Relaxed point defects in YWN2 (P-1)

Each is one defect in a periodic cell, named by the atoms that it adds and removes. Nearby atoms may have rearranged, and its site needn't be the most stable one. Unless it was free, the lattice is the bulk crystal's, which may come from another functional.

One W vacancy (N48W23Y24), relaxed in r2SCAN+rVV10:
95
Lattice="-9.5733 -5.5599 0.0045 7.943 -6.4221 -5.2994 -12.6848 14.6713 21.2428" pbc="T T T"
N -0.977 -9.647 -4.185
N 3.982 -6.938 -4.046
Y 2.378 -5.992 -2.65
Y -2.425 -8.748 -2.578
Y -0.804 -5.991 -2.64
N -2.434 -5.092 -1.324
N -4.022 -7.833 -1.154
N 0.813 -5.023 -1.23
N 2.409 -2.298 -1.101
W -5.421 -6.784 0.005
W -2.51 -6.767 0.003
W -3.904 -4.291 0.036
W -0.911 -4.347 0.004
W 0.659 -1.239 0.023
N -7.203 -6.195 1.135
N 0.786 -3.258 1.104
N -5.458 -3.182 1.161
N -2.364 -3.181 1.152
N -3.964 -5.993 1.34
N -0.817 -0.457 1.354
Y -8.736 -5.086 2.539
Y -5.615 -5.057 2.545
Y -7.162 -2.355 2.555
Y -3.951 -2.3 2.699
Y -0.783 -2.309 2.693
Y -2.379 0.468 2.707
N -7.188 -4.19 3.947
N -4.01 1.346 3.989
N -0.735 1.397 4.083
N -8.722 -1.377 4.225
N -5.603 -1.432 4.167
N -2.347 -1.343 4.267
W -8.624 -3.403 5.316
W -7.016 -0.288 5.336
W -4.1 -0.337 5.334
W -0.668 -0.267 5.329
W -5.457 2.121 5.331
W -2.505 2.121 5.319
N -10.378 -2.365 6.389
N -7.12 -2.293 6.488
N -8.759 0.381 6.544
N -2.385 0.354 6.544
N -3.984 3.272 6.462
N -5.553 0.418 6.692
Y -3.956 1.386 7.929
Y -11.944 -1.411 8.003
Y -8.755 -1.415 7.952
Y -7.154 1.348 7.987
Y -10.345 1.356 7.969
Y -5.556 4.103 8.037
N -8.781 2.254 9.303
N -11.936 2.295 9.385
N -5.524 2.283 9.421
N -10.359 -0.521 9.486
N -7.152 5.048 9.467
N -3.939 5.098 9.536
W -11.82 0.634 10.65
W -8.88 0.577 10.629
W -13.648 2.969 10.613
W -7.272 3.005 10.629
W -5.644 6.123 10.596
W -10.235 3.044 10.666
N -11.948 4.056 11.746
N -5.564 4.075 11.712
N -8.748 4.153 11.793
N -13.515 1.293 11.885
N -7.127 6.884 11.939
N -10.355 1.367 11.999
Y -15.139 2.235 13.221
Y -8.743 7.797 13.248
Y -7.144 5.014 13.274
Y -11.925 2.259 13.414
Y -13.486 5.005 13.427
Y -10.336 5.006 13.405
N -10.335 8.684 14.591
N -13.628 3.086 14.735
N -11.898 6.042 14.734
N -7.109 8.752 14.668
N -15.119 5.964 14.851
N -8.682 5.997 14.866
W -13.38 7.001 15.944
W -10.409 6.993 15.931
W -7.02 7.076 15.949
W -8.813 9.423 15.918
W -11.779 9.456 15.946
W -15.051 3.932 16.005
N -16.709 4.972 17.034
N -15.086 7.681 17.147
N -10.293 10.565 17.069
N -11.883 7.784 17.26
Y -16.643 8.677 18.521
Y -11.898 11.453 18.575
Y -8.717 11.455 18.571
N -18.174 9.522 20.049
N -13.513 12.385 20.088
